Relaxed structures: amorphous SiO2/HfO2 with an oxide layer of 75% Ge and 25% Tc

Each slab has the added oxide between SiO2 below and HfO2 above. Learned potentials melted, quenched and relaxed it. DFT then relaxed only its middle, for up to 12 steps.

A slab (Ge6Hf24O115Si24Tc2), relaxed in r2SCAN:
171
Lattice="10.5 0 0 0 10.5 0 0 0 30" pbc="T T F"
O 4.976 3.59 5.339
O 7.311 4.863 5.391
O 5.118 6.359 5.399
O 5.819 0.955 5.54
O 6.064 8.851 5.451
O 8.697 2.614 5.645
O 8.28 0.032 5.672
O 0.345 1.408 5.718
O 3.318 1.573 5.817
Si 5.746 4.946 5.855
Si 4.845 2.131 6.091
O 9.864 5.05 6.148
Si 5.002 7.804 6.129
O 3.46 8.271 6.054
Si 6.719 10.214 6.076
Si 9.296 1.217 6.221
Si 8.514 4.124 6.203
Si 1.825 1.175 6.395
O 1.703 10.051 6.401
O 1.164 7.209 6.606
Si 2.095 8.552 6.881
Si 0.31 5.913 7.18
O 5.679 4.941 7.488
O 5.481 2.404 7.601
O 1.847 2.175 7.683
O 7.958 3.794 7.699
O 5.318 7.782 7.729
O 6.62 9.999 7.713
O 9.252 0.925 7.851
O 1.253 4.799 7.912
Si 6.4 3.652 8.172
O 9.771 6.56 8.206
O 2.117 8.838 8.479
Si 1.799 3.466 8.662
Si 5.643 9.071 8.662
O 8.858 8.914 8.88
O 4.357 10.012 8.98
Si 9.116 0.021 9.171
Si 9.519 7.548 9.507
O 2.306 0.737 9.569
O 0.584 2.873 9.622
O 3.063 3.608 9.63
Si 2.868 9.755 9.56
O 6.347 3.461 9.791
O 6.186 8.499 10.022
O 7.928 0.558 10.108
O 10.411 0.315 10.152
Si 1.053 1.458 10.287
O 0.353 7.755 10.413
O 8.366 7.155 10.596
O 2.565 9.067 11
Si 2.939 3.183 11.232
Si 7.133 8.031 11.22
Si 6.005 3.057 11.338
O 1.854 2.007 11.608
O 4.433 2.757 11.611
Si 7.781 0.489 11.724
Si 1.251 8.336 11.652
O 6.758 1.738 11.925
O 2.345 4.509 11.907
O 7.428 9.412 12.042
O 6.364 4.371 12.22
O 6.321 7.038 12.161
O 1.809 7.154 12.599
O 0.384 9.315 12.608
O 9.056 0.724 12.697
Si 5.92 5.722 12.97
Ge 2.636 5.716 13.075
O 4.341 5.836 13.298
Si 10.165 10.409 13.591
O 0.762 1.049 14.019
O 6.69 5.782 14.402
O 5.637 1.964 14.521
O 1.893 5.235 14.582
O 2.965 10.421 14.749
O 2.792 2.637 14.9
O 9.966 6.939 15.05
O 9.616 9.803 14.981
Tc 2.069 1.199 15.36
Ge 1.048 6.424 15.523
O 2.272 7.71 15.74
Tc 6.183 1.136 15.864
O 7.913 1.064 15.887
Si 6.063 5.856 15.874
O 5.52 10.098 15.892
O 5.112 4.514 16.058
O 5.14 7.2 16.056
O 0.401 1.414 16.49
Hf 9.14 7.254 16.846
Ge 3.604 7.44 16.815
Hf 9.584 0.006 16.899
O 7.271 5.871 16.953
O 2.674 1.034 17.075
O 0.506 5.837 17.11
O 7.807 8.779 17.281
O 5.744 2.016 17.351
Ge 4.078 4.276 17.413
O 10.468 8.694 17.456
O 2.511 3.591 17.656
O 3.303 5.888 17.661
O 3.47 8.389 18.27
O 8.402 0.66 18.543
Hf 1.707 1.941 18.735
O 8.874 6.493 18.692
O 0.363 0.255 18.792
O 5.13 4.093 18.838
O 0.278 3.539 18.878
O 7.859 3.599 18.925
Hf 1.449 5.216 18.855
Ge 6.997 8.861 18.863
O 6.039 7.32 19.032
O 5.953 10.311 18.971
Hf 7.086 5.448 19.149
Hf 1.602 9.085 19.127
Hf 6.882 1.832 19.184
O 1.02 7.137 19.338
O 2.739 0.345 19.504
O 2.964 2.865 20.134
O 8.316 8.854 20.076
Hf 9.5 0.264 20.343
O 3.113 5.523 20.26
Hf 4.303 7.284 20.336
Hf 9.421 3.596 20.409
Hf 9.727 7.105 20.393
Hf 4.424 10.483 20.426
Ge 4.163 4.06 20.534
O 5.483 1.799 20.706
O 8.283 5.423 20.748
O 3.021 8.727 20.678
O 0.298 1.867 20.816
O 8.22 1.851 20.754
O 0.316 5.267 20.775
O 5.566 5.314 20.844
O 0.259 9.02 20.8
O 5.548 8.84 20.942
O 4.412 0.147 22.482
O 9.661 0.145 22.48
O 4.412 3.637 22.49
O 9.663 3.633 22.489
O 4.415 7.13 22.484
O 9.662 7.135 22.484
O 1.685 0.137 22.678
O 6.935 0.132 22.682
O 1.688 3.635 22.688
O 6.938 3.632 22.678
O 1.685 7.133 22.681
O 6.936 7.128 22.685
Hf 0.569 1.885 22.973
Hf 5.819 1.883 22.97
Hf 0.571 5.382 22.976
Hf 5.82 5.379 22.975
Hf 0.572 8.885 22.968
Hf 5.825 8.881 22.972
Hf 3.156 0.137 24.066
Hf 8.408 0.134 24.067
Hf 3.156 3.634 24.075
Hf 8.403 3.63 24.071
Hf 3.157 7.133 24.067
Hf 8.408 7.129 24.07
O 4.446 1.885 24.444
O 9.694 1.882 24.445
O 4.447 5.384 24.448
O 9.695 5.384 24.444
O 4.449 8.886 24.437
O 9.7 8.886 24.438
O 2.003 1.882 24.499
O 7.252 1.883 24.496
O 2.007 5.386 24.502
O 7.255 5.378 24.5
O 2.01 8.885 24.49
O 7.26 8.88 24.496

A slab (Ge6Hf24O115Si24Tc2), relaxed in r2SCAN:
171
Lattice="10.5 0 0 0 10.5 0 0 0 31" pbc="T T F"
O 4.485 0.013 5.3
O 4.401 7.62 5.362
O 4.502 2.638 5.846
O 2.312 8.982 5.94
Si 3.951 9.093 5.898
O 3.802 5.15 6.042
Si 5.057 1.201 6.297
O 6.688 1.162 6.462
Si 4.222 6.594 6.643
O 2.048 3.235 6.674
Si 3.596 3.694 6.69
O 0.42 6.954 7.077
Si 1.615 8.083 7.149
O 8.996 0.065 7.348
O 10.227 4.294 7.299
O 5.656 6.439 7.385
O 4.698 9.013 7.362
O 8.428 6.353 7.575
O 2.917 7.122 7.558
Si 7.608 0.792 7.778
O 4.47 0.941 7.814
Si 0.862 3.185 7.774
Si 9.959 5.845 7.815
O 0.916 9.347 7.95
O 0.477 1.61 7.957
Si 10.395 0.1 8.211
O 4.059 3.789 8.238
Si 6.963 6.134 8.277
Si 5.059 10.08 8.51
O 8.03 2.126 8.649
O 6.933 4.547 8.568
O 6.671 10.283 8.677
O 1.39 3.783 9.201
O 10.147 6.136 9.406
Si 3.036 3.592 9.536
O 6.857 7.211 9.467
Si 7.673 3.461 9.552
O 10.119 10.394 9.784
O 4.521 9.577 9.958
O 3.38 2.27 10.334
O 9.056 4.001 10.251
O 3.314 4.977 10.334
Si 9.537 5.481 10.748
O 6.747 3.325 10.93
Si 7.413 7.594 10.924
O 8.556 8.73 10.989
Si 10.042 9.385 11.021
O 0.693 8.223 11.167
O 8.187 6.214 11.379
Si 5.081 9.469 11.475
O 6.016 0.29 11.733
O 6.082 8.174 11.691
O 0.223 5.674 11.841
Si 3.499 5.17 11.892
O 5.109 5.112 12.2
O 2.719 6.568 12.195
Si 1.145 6.996 12.159
Si 6.253 3.964 12.322
O 10.155 10.404 12.282
O 3.872 9.531 12.584
O 2.922 3.973 12.808
Ge 6.215 0.956 13.309
O 5.646 2.66 13.256
O 7.129 4.489 13.601
O 7.884 0.912 13.733
O 3 1.367 13.65
O 0.886 7.499 13.666
Ge 9.258 10.351 13.745
Si 2.788 2.931 14.016
Si 3.636 10.397 13.968
O 9.063 8.665 14.142
O 1.191 3.089 14.37
O 5.17 0.237 14.498
O 5.307 7.969 14.715
Si 10.244 7.724 14.768
O 10.246 0.518 14.999
Hf 6.02 3.884 15.136
O 2.788 9.639 15.108
O 9.601 6.322 15.205
O 3.779 3.448 15.259
Ge 0.36 2.052 15.461
O 9.497 3.037 16.018
O 4.953 5.526 15.974
O 6.874 2.379 16.061
O 0.468 8.355 16.08
Tc 4.809 7.521 16.225
O 8.034 9.491 16.322
O 1.629 1.43 16.495
O 3.008 6.936 16.514
O 7.497 4.841 16.562
Hf 9.816 5.093 16.675
O 1.218 4.428 16.916
Hf 2.122 8.943 16.897
Hf 3.218 4.764 17.085
O 4.297 8.98 17.097
Ge 8.162 2.587 17.295
O 6.218 7.224 17.346
Ge 6.448 5.497 17.81
O 8.992 1.095 17.924
Tc 8.37 9.707 17.931
Si 2.133 1.698 17.997
O 3.442 2.654 18.076
O 4.985 4.619 18.324
O 10.27 6.238 18.262
O 9.187 3.849 18.372
O 10.27 9.633 18.38
O 2.322 0.145 18.526
O 6.938 2.911 18.61
O 6.888 10.28 18.615
O 8.408 8.119 18.696
O 0.951 2.362 18.874
O 2.485 5.409 18.894
O 2.014 8.111 18.94
Hf 0.578 4.562 19.397
O 7.202 5.791 19.358
Hf 5.068 2.506 19.468
O 4.843 0.497 19.572
Hf 10.308 7.85 19.641
O 4.453 7.771 19.735
Hf 10.464 0.714 19.864
Ge 2.812 6.801 20.14
Hf 3.359 9.573 20.126
Hf 8.015 3.758 20.236
O 1.016 6.458 20.599
O 8.704 10.356 20.625
O 9.514 2.377 20.726
O 9.494 5.064 20.741
O 0.646 9.377 20.733
O 6.656 1.965 20.843
Hf 5.832 6.443 20.799
Hf 6.722 10.382 20.801
O 3.945 5.656 21.044
O 1.433 3.903 21.092
O 4.145 2.79 21.236
O 6.355 4.36 21.183
O 1.369 1.091 21.327
O 6.657 8.412 21.418
O 9.355 7.713 21.682
O 2.888 8.023 21.653
O 3.96 10.399 21.787
Hf 0.329 2.572 22.315
Hf 3.016 4.273 22.339
Hf 10.466 6.051 22.511
Hf 5.698 2.599 22.638
O 6.298 6.337 22.731
Hf 10.347 9.459 22.657
O 6.503 0.47 22.783
O 1.958 5.84 22.928
Hf 2.861 0.749 23.163
O 10.051 4.174 23.209
Hf 7.724 7.792 23.244
O 10.01 1.006 23.305
O 2.109 2.677 23.335
O 4.743 4.301 23.437
O 7.531 2.881 23.5
O 1.576 9.804 23.466
O 0.489 7.715 23.714
Hf 2.581 7.873 23.718
O 8.666 9.472 23.861
O 4.578 1.492 23.986
O 8.787 6.214 23.95
Hf 8.299 1.13 24.421
O 3.698 9.605 24.418
Hf 5.617 10.057 24.4
Hf 5.385 6.014 24.46
Hf 8.424 4.257 24.635
O 6.183 8.085 24.57
O 3.631 6.746 24.962
O 6.769 5.016 25.434
O 9.022 2.601 25.54
O 6.857 0.438 25.59

A slab (Ge6Hf24O115Si24Tc2), relaxed in r2SCAN:
171
Lattice="10.5 0 0 0 10.5 0 0 0 30" pbc="T T F"
O 0.985 2.749 5.28
O 1.237 5.369 5.407
O 4.037 5.784 5.478
O 2.299 7.861 5.632
O 2.121 0.061 5.654
O 10.129 0.573 5.655
O 9.185 4.072 5.863
Si 1.067 1.28 5.989
O 7.373 2.01 6.042
Si 0.334 4.105 5.977
O 6.572 4.59 5.966
Si 2.515 6.272 5.955
O 6.233 7.219 6.026
O 8.583 8.67 5.959
Si 5.492 5.781 6.292
Si 7.741 3.559 6.494
Si 1.964 9.177 6.529
O 6.373 9.893 6.499
Si 9.562 9.841 6.567
Si 7.108 8.425 6.658
Si 7.122 0.737 7.057
O 0.416 9.106 7.079
O 8.574 0.166 7.584
O 1.441 1.63 7.558
O 0.587 4.054 7.578
O 2.531 6.176 7.573
O 5.068 5.57 7.852
O 2.905 9.26 7.855
O 7.752 3.458 8.149
O 3.155 3.699 8.123
O 7.347 8.009 8.218
O 6.284 1.317 8.314
Si 1.657 3.068 8.294
Si 3.575 5.255 8.407
O 4.869 7.986 8.999
Si 6.859 2.604 9.185
Si 3.504 8.8 9.265
Si 6.378 7.732 9.523
O 5.738 3.597 9.794
O 1.321 3.12 9.865
O 3.84 5.429 9.978
O 6.437 6.21 10.114
O 3.994 10.067 10.14
O 2.413 7.951 10.162
O 7.799 2.122 10.409
Si 5.358 5.025 10.447
O 6.715 8.723 10.782
O 1.978 0.906 10.967
Si 1.829 2.496 11.269
Si 3.223 0.042 11.476
O 3.357 3.037 11.626
Si 2.388 7.828 11.8
Si 7.506 1.749 11.956
O 7.876 0.162 12.07
O 5.282 4.879 12.067
O 3.612 6.873 12.222
Si 7.352 9.14 12.211
O 6.038 2.315 12.292
O 2.786 9.284 12.351
O 4.163 0.783 12.52
O 0.82 2.689 12.475
O 1.015 7.595 12.627
Si 4.453 2.362 12.653
O 8.258 7.835 12.677
O 8.448 2.535 13.043
Si 4.646 5.995 13.059
O 0.35 10.412 13.395
O 5.963 6.874 13.488
O 8.12 5.249 13.566
O 6.505 9.325 13.618
Si 7.605 6.75 13.716
Ge 0.756 8.821 13.949
O 4.123 2.833 14.146
Hf 0.234 1.78 14.199
Si 8.105 3.715 14.196
O 3.982 5.519 14.406
O 4.417 9.651 14.585
O 1.357 3.374 15.029
O 6.764 3.448 14.995
O 9.498 3.464 14.982
O 10.064 8.12 14.978
O 2.149 0.952 15.114
O 2.154 8.753 15.08
Tc 5.887 8.533 15.205
O 7.503 7.42 15.26
Hf 3.171 4.038 15.395
Tc 3.38 10.468 15.783
O 10.083 0.924 15.856
Ge 0.201 4.469 16.042
O 4.688 7.553 15.97
O 1.787 5.617 16.055
O 9.543 5.734 16.235
O 4.605 1.075 16.286
O 6.378 9.539 16.428
Hf 2.364 7.417 16.732
Hf 9.308 7.641 16.739
Hf 6.106 2.797 16.828
O 7.57 1.565 16.881
O 4.009 3.456 17.09
Ge 9.007 0.673 17.16
O 3.102 9.599 17.237
O 8.64 9.473 17.292
O 0.413 3.578 17.487
O 6.421 4.614 17.492
O 0.695 8.16 17.532
O 2.813 6.822 18.504
O 9.635 1.333 18.698
O 6.019 7.234 18.739
O 5.602 2.008 18.809
O 9.465 7.033 18.788
O 2.397 1.668 18.95
Ge 6.131 5.496 18.966
Hf 3.848 3.092 19.149
Hf 0.587 2.937 19.312
Ge 0.369 8.227 19.396
O 4.585 4.949 19.664
O 1.775 9.294 19.739
O 2.213 4.151 19.837
O 7.425 4.964 19.962
O 9.713 9.296 20.125
O 7.065 10.129 20.055
O 10.027 4.237 20.235
Hf 2.775 6.074 20.31
O 4.567 10.141 20.286
Ge 5.876 1.022 20.4
Hf 9.049 5.907 20.424
Hf 5.939 8.381 20.359
Hf 2.59 0.352 20.457
Hf 9.039 0.54 20.486
O 0.798 6.969 20.661
O 0.551 1.531 20.887
O 7.442 1.881 20.927
O 4.235 2.027 20.914
O 4.178 7.39 20.949
O 7.59 7.45 20.998
O 2.351 0.704 22.565
O 5.86 0.708 22.563
O 9.361 0.707 22.559
O 2.349 5.956 22.567
O 5.858 5.961 22.563
O 9.356 5.96 22.57
O 2.354 3.228 22.765
O 5.857 3.232 22.755
O 9.355 3.235 22.757
O 2.364 8.481 22.762
O 5.863 8.484 22.754
O 9.366 8.482 22.762
Hf 0.603 2.114 23.048
Hf 7.608 2.116 23.044
Hf 4.113 7.367 23.049
Hf 7.613 7.367 23.049
Hf 4.106 2.117 23.05
Hf 0.613 7.365 23.055
Hf 5.858 4.701 24.144
Hf 5.866 9.949 24.145
Hf 9.366 9.953 24.146
Hf 2.355 4.699 24.15
Hf 9.355 4.7 24.15
Hf 2.364 9.95 24.151
O 0.607 0.739 24.52
O 4.109 0.741 24.519
O 7.617 0.741 24.514
O 0.607 5.989 24.527
O 4.105 5.991 24.517
O 7.604 5.993 24.522
O 0.601 3.548 24.577
O 4.109 3.552 24.575
O 7.605 3.55 24.573
O 0.618 8.797 24.582
O 4.119 8.8 24.577
O 7.612 8.8 24.575

A slab (Ge6Hf24O115Si24Tc2), relaxed in r2SCAN:
171
Lattice="10.5 0 0 0 10.5 0 0 0 30" pbc="T T F"
O 5.09 1.649 5.317
O 2.459 2.173 5.333
O 3.092 10.142 5.3
O 7.808 2.2 5.582
O 2.63 7.328 5.607
Si 3.602 1.123 5.803
O 6.095 4.151 5.844
O 10.441 2.784 5.897
Si 6.279 2.517 6.034
O 2.141 4.635 5.991
O 9.418 0.23 6.061
O 0.182 6.115 6.053
Si 1.507 3.139 6.23
Si 3.26 8.761 6.15
Si 9.194 1.832 6.359
Si 1.749 6.162 6.383
O 4.846 8.746 6.374
O 8.343 5.433 6.49
O 9.32 8.074 6.617
Si 6.777 5.261 6.834
O 6.265 6.781 6.79
O 7.219 9.412 6.912
Si 9.443 6.507 6.989
Si 8.832 9.543 7.013
Si 6.088 8.315 7.28
O 3.617 1.126 7.434
O 6.202 2.205 7.633
O 2.619 8.9 7.628
O 1.699 2.822 7.824
O 8.988 1.961 7.984
O 1.749 6.509 7.99
O 6.53 4.688 8.334
Si 3.077 2.262 8.461
O 9.324 9.931 8.512
O 4.138 3.494 8.561
O 9.465 6.393 8.62
Si 5.746 3.326 8.711
Si 2.61 7.685 8.702
O 5.972 8.357 8.912
O 3.969 6.852 9.016
Si 9.254 0.912 9.193
O 2.8 1.562 9.868
Si 5.188 7.353 9.934
O 0.052 1.47 10.001
O 2.196 8.399 10.068
O 0.736 5.288 10.233
Si 9.907 6.232 10.162
O 8.071 0.792 10.286
O 5.961 2.932 10.278
O 6.192 6.217 10.447
O 8.652 5.631 11.04
O 10.373 7.575 10.975
O 4.489 7.898 11.298
Si 2.947 1.111 11.407
Si 3.055 8.646 11.426
Si 0.306 2.005 11.524
Si 1.452 4.923 11.649
O 3.123 5.149 11.61
Si 7.324 6.41 11.58
O 3.558 10.151 11.562
O 7.689 7.992 11.723
Si 5.57 2.55 11.817
O 1.049 3.399 11.85
Si 8.118 1.034 11.887
O 4.031 2.109 12.044
O 1.475 1.02 12.108
O 9.334 2.09 12.18
O 6.623 1.422 12.303
Si 0.56 7.485 12.465
O 2 8.239 12.58
O 0.832 5.906 12.774
O 8.613 10.326 12.81
O 5.791 3.698 12.897
O 3.529 5.553 12.979
O 6.69 6.078 13.028
Ge 8.385 8.67 13.163
Ge 5.236 5.206 13.499
O 10.003 8.098 13.51
O 9.304 3.784 14.228
O 7.364 8.533 14.564
O 5.033 5.365 15.197
O 3.951 0.345 15.303
O 0.537 1.947 15.575
Tc 9.828 3.282 15.731
O 9.584 7.579 16.18
O 4.279 8.049 16.203
Ge 7.854 8.292 16.224
Hf 2.369 1.109 16.295
O 0.137 4.562 16.428
Ge 4.684 9.723 16.465
O 1.353 9.845 16.629
O 8.417 2.939 16.711
O 7.123 6.771 16.814
Hf 5.056 6.379 16.906
Ge 10.39 8.933 16.899
O 8.81 9.811 16.885
O 6.397 9.596 16.959
O 2.783 2.722 17.286
O 1.657 6.673 17.368
O 3.687 0.074 17.758
O 3.882 5.289 18.239
O 6.292 4.646 18.536
O 6.312 1.349 18.625
O 8.885 1.3 18.625
O 5.623 7.468 18.641
O 0.376 8.652 18.584
O 1.292 1.249 18.699
O 8.836 4.763 18.657
Hf 7.613 10.22 18.724
Tc 2.216 6.206 18.841
Hf 7.69 3.016 18.878
O 1.35 4.441 18.917
O 8.246 8.23 18.888
Ge 2.189 2.847 18.971
Hf 7.505 6.366 18.999
O 3.051 8.05 18.982
Hf 2.168 9.785 18.982
O 3.748 2.822 19.865
Hf 4.919 4.689 20.069
Hf 5.041 1.124 20.17
Hf 10.194 1.222 20.191
Hf 10.185 4.732 20.181
Hf 4.654 8.059 20.232
Hf 9.84 8.263 20.28
O 3.697 10.085 20.328
O 9.042 2.983 20.433
O 6.246 9.892 20.432
O 8.934 10.082 20.422
O 3.645 6.234 20.516
O 8.98 6.418 20.505
O 0.996 6.516 20.452
O 1.1 2.828 20.632
O 6.265 2.959 20.603
O 6.278 6.288 20.677
O 0.978 9.927 20.66
O 5.153 1.165 22.288
O 10.403 1.171 22.276
O 5.149 4.66 22.29
O 10.399 4.666 22.277
O 5.15 8.156 22.289
O 10.401 8.168 22.278
O 2.433 1.165 22.472
O 7.681 1.163 22.482
O 2.428 4.669 22.474
O 7.675 4.66 22.49
O 2.43 8.168 22.474
O 7.679 8.163 22.485
Hf 1.315 2.917 22.755
Hf 6.564 2.911 22.776
Hf 1.314 6.417 22.758
Hf 6.564 6.412 22.776
Hf 1.315 9.917 22.758
Hf 6.567 9.913 22.772
Hf 3.899 1.164 23.869
Hf 9.156 1.164 23.867
Hf 3.897 4.665 23.87
Hf 9.156 4.662 23.868
Hf 3.897 8.164 23.87
Hf 9.154 8.164 23.868
O 5.194 2.911 24.249
O 10.451 2.917 24.234
O 5.195 6.409 24.249
O 10.45 6.415 24.235
O 5.194 9.913 24.239
O 10.449 9.919 24.233
O 2.752 2.916 24.285
O 8.009 2.91 24.302
O 2.752 6.418 24.29
O 8.01 6.415 24.298
O 2.751 9.915 24.292
O 8.008 9.915 24.298

A slab (Ge6Hf24O115Si24Tc2), relaxed in r2SCAN:
171
Lattice="10.5 0 0 0 10.5 0 0 0 30" pbc="T T F"
O 4.387 8.602 5.268
O 2.157 7.042 5.408
O 7.006 9.18 5.433
O 1.742 9.541 5.486
O 4.971 0.527 5.678
O 9.665 8.575 5.695
Si 2.89 8.423 5.843
Si 5.517 9.542 5.984
O 5.868 2.868 6.122
O 2.182 4.626 6.147
O 10.315 5.756 6.087
O 10.125 0.453 6.215
O 7.888 6.806 6.191
O 8.047 4.34 6.292
Si 8.16 8.385 6.266
Si 0.329 9.527 6.305
O 3.144 2.26 6.431
Si 1.388 6 6.385
Si 4.702 1.822 6.589
O 0.4 2.81 6.606
Si 8.85 5.644 6.756
Si 1.938 3.24 6.91
Si 7.188 3.207 7.014
Si 9.874 1.693 7.187
O 8.286 2.009 7.17
O 3.113 8.473 7.46
O 5.635 9.435 7.598
O 0.643 9.047 7.843
O 1.496 6.551 7.917
O 8.072 8.752 7.861
O 4.987 1.571 8.182
O 8.966 5.626 8.38
Si 1.843 8.073 8.384
O 1.97 3.516 8.495
O 6.578 3.609 8.484
O 10.328 1.296 8.672
Si 6.776 9.222 8.725
Si 5.489 2.695 9.259
O 7.263 0.055 9.501
Si 2.577 2.845 9.835
O 4.123 3.317 9.811
O 2.079 1.285 9.936
O 2.322 8.271 9.854
O 6.116 8.257 9.88
Si 9.3 5.94 9.977
Si 0.483 0.901 10.09
O 9.618 7.496 10.446
O 0.126 5.147 10.489
O 0.23 9.87 10.517
O 6.224 2.188 10.591
O 8.046 5.318 10.847
Si 6.743 0.71 10.895
O 10.278 1.811 11.228
O 1.999 3.475 11.181
O 2.601 5.976 11.161
Si 2.6 7.576 11.265
Si 5.513 8.668 11.347
Si 10.37 8.588 11.445
O 5.516 10.295 11.433
Si 1.404 4.92 11.461
O 4.043 8.107 11.724
O 7.926 0.843 11.956
O 1.27 7.99 12.094
Si 9.163 1.795 12.389
Si 8.049 4.803 12.39
O 6.516 8.148 12.496
O 8.679 3.329 12.565
O 9.51 8.999 12.728
O 1.076 4.914 13.046
O 6.595 4.813 13.154
O 8.947 5.886 13.205
O 9.707 1.148 13.768
Ge 10.385 5.576 14.095
Si 6.595 8.623 14.056
Ge 9.487 9.955 14.254
O 7.76 9.63 14.46
O 5.211 9.242 14.609
Ge 6.265 5.529 14.704
O 0.89 9.653 14.695
O 0.38 7.05 14.783
O 6.896 7.186 14.803
O 4.638 5.417 15.221
O 9.979 4.431 15.35
Ge 1.416 8.139 15.588
O 1.318 2.273 15.831
O 3.079 7.676 16.028
O 9.477 10.323 16.134
O 7.138 5.203 16.24
Ge 0.779 3.819 16.312
O 2.868 10.477 16.347
Hf 4.388 9.301 16.396
Hf 1.007 0.433 16.461
O 2.015 5.015 16.464
O 5.476 0.788 16.754
O 8.835 7.555 16.833
Hf 3.784 5.593 17.027
Ge 7.297 6.81 16.953
O 5.881 7.929 17.062
O 0.8 8.669 17.115
O 7.703 2.222 17.163
O 5.145 3.493 17.224
Tc 6.092 2.118 17.65
Hf 9.406 9.147 17.788
O 0.31 3.47 17.986
O 0.255 0.29 18.399
O 4.285 9.544 18.615
O 3.41 4.515 18.73
O 4.158 6.813 18.654
O 7.187 6.657 18.766
O 7.527 9.416 18.869
O 7.436 4.059 18.967
Hf 5.725 8.15 19.197
O 5.95 1.513 19.329
Hf 9.188 3.325 19.327
O 3.06 1.688 19.359
Hf 1.978 3.307 19.374
O 0.198 5.477 19.506
O 0.06 8.219 19.466
O 8.685 1.503 19.798
Hf 3.759 0.12 20.235
O 0.461 2.388 20.344
Hf 7.398 0.187 20.43
Hf 0.225 0.444 20.423
Hf 7.163 5.436 20.444
Hf 3.867 5.699 20.451
Tc 0.228 6.843 20.528
O 5.581 6.949 20.769
O 2.002 9.942 20.839
O 5.452 4.436 20.901
O 1.96 6.974 20.938
O 5.582 9.71 20.86
O 2.327 4.329 20.987
O 8.876 4.304 20.994
O 9.123 9.796 20.994
O 9.089 6.891 21.13
O 0.309 0.398 22.591
O 3.808 0.393 22.592
O 7.302 0.397 22.594
O 0.3 5.647 22.595
O 3.801 5.648 22.597
O 7.303 5.645 22.596
O 0.301 3.122 22.789
O 3.804 3.12 22.782
O 7.299 3.119 22.787
O 0.298 8.371 22.79
O 3.802 8.368 22.793
O 7.306 8.367 22.784
Hf 2.052 4.237 23.075
Hf 5.551 4.239 23.077
Hf 9.05 4.237 23.078
Hf 2.051 9.484 23.075
Hf 5.555 9.485 23.076
Hf 9.051 9.487 23.075
Hf 0.303 1.649 24.176
Hf 3.804 1.649 24.174
Hf 7.301 1.651 24.178
Hf 0.297 6.899 24.181
Hf 3.799 6.899 24.182
Hf 7.302 6.901 24.179
O 2.056 0.354 24.546
O 5.555 0.356 24.549
O 9.056 0.36 24.543
O 2.056 2.795 24.599
O 5.549 2.8 24.605
O 9.05 2.8 24.605
O 2.049 5.603 24.551
O 5.548 5.607 24.552
O 9.049 5.607 24.551
O 2.045 8.046 24.605
O 5.554 8.048 24.603
O 9.048 8.051 24.61
